Relaxed crystal structures

AgAu4 (I4/m), relaxed in r2SCAN:
{"group": "I4/m", "cell": {"a": 6.516, "c": 4.118}, "sites": [["Ag", "2a", 0, 0, 0], ["Au", "8h", 0.2005, 0.3999, 0]]}

Pt4Cu (I4/m), relaxed in r2SCAN:
{"group": "I4/m", "cell": {"a": 6.136, "c": 3.882}, "sites": [["Cu", "2a", 0, 0, 0], ["Pt", "8h", 0.201, 0.3943, 0]]}

WPt4 (I4/m), relaxed in r2SCAN:
{"group": "I4/m", "cell": {"a": 6.243, "c": 3.902}, "sites": [["W", "2a", 0, 0, 0], ["Pt", "8h", 0.2061, 0.3971, 0]]}

Pt4Zn (I4/m), relaxed in r2SCAN:
{"group": "I4/m", "cell": {"a": 6.163, "c": 3.94}, "sites": [["Zn", "2a", 0, 0, 0], ["Pt", "8h", 0.1993, 0.3933, 0]]}

RePt4 (I4/m), relaxed in r2SCAN:
{"group": "I4/m", "cell": {"a": 6.204, "c": 3.898}, "sites": [["Re", "2a", 0, 0, 0], ["Pt", "8h", 0.2057, 0.3969, 0]]}

TcPt4 (I4/m), relaxed in r2SCAN:
{"group": "I4/m", "cell": {"a": 6.199, "c": 3.901}, "sites": [["Tc", "2a", 0, 0, 0], ["Pt", "8h", 0.204, 0.397, 0]]}

ReIr4 (I4/m), relaxed in r2SCAN:
{"group": "I4/m", "cell": {"a": 6.09, "c": 3.846}, "sites": [["Re", "2a", 0, 0, 0], ["Ir", "8h", 0.205, 0.3953, 0]]}

Pt4Be (I4/m), relaxed in r2SCAN:
{"group": "I4/m", "cell": {"a": 7.118, "c": 2.736}, "sites": [["Be", "2a", 0, 0, 0], ["Pt", "8h", 0.2323, 0.4251, 0]]}

Pt4Ge (I4/m), relaxed in r2SCAN:
{"group": "I4/m", "cell": {"a": 5.935, "c": 4.406}, "sites": [["Ge", "2a", 0, 0, 0], ["Pt", "8h", 0.1875, 0.3737, 0]]}

Pt4Sn (I4/m), relaxed in r2SCAN:
{"group": "I4/m", "cell": {"a": 6.297, "c": 4.082}, "sites": [["Sn", "2a", 0, 0, 0], ["Pt", "8h", 0.1972, 0.4011, 0]]}

RhPt4 (I4/m), relaxed in r2SCAN:
{"group": "I4/m", "cell": {"a": 6.204, "c": 3.913}, "sites": [["Rh", "2a", 0, 0, 0], ["Pt", "8h", 0.2009, 0.398, 0]]}
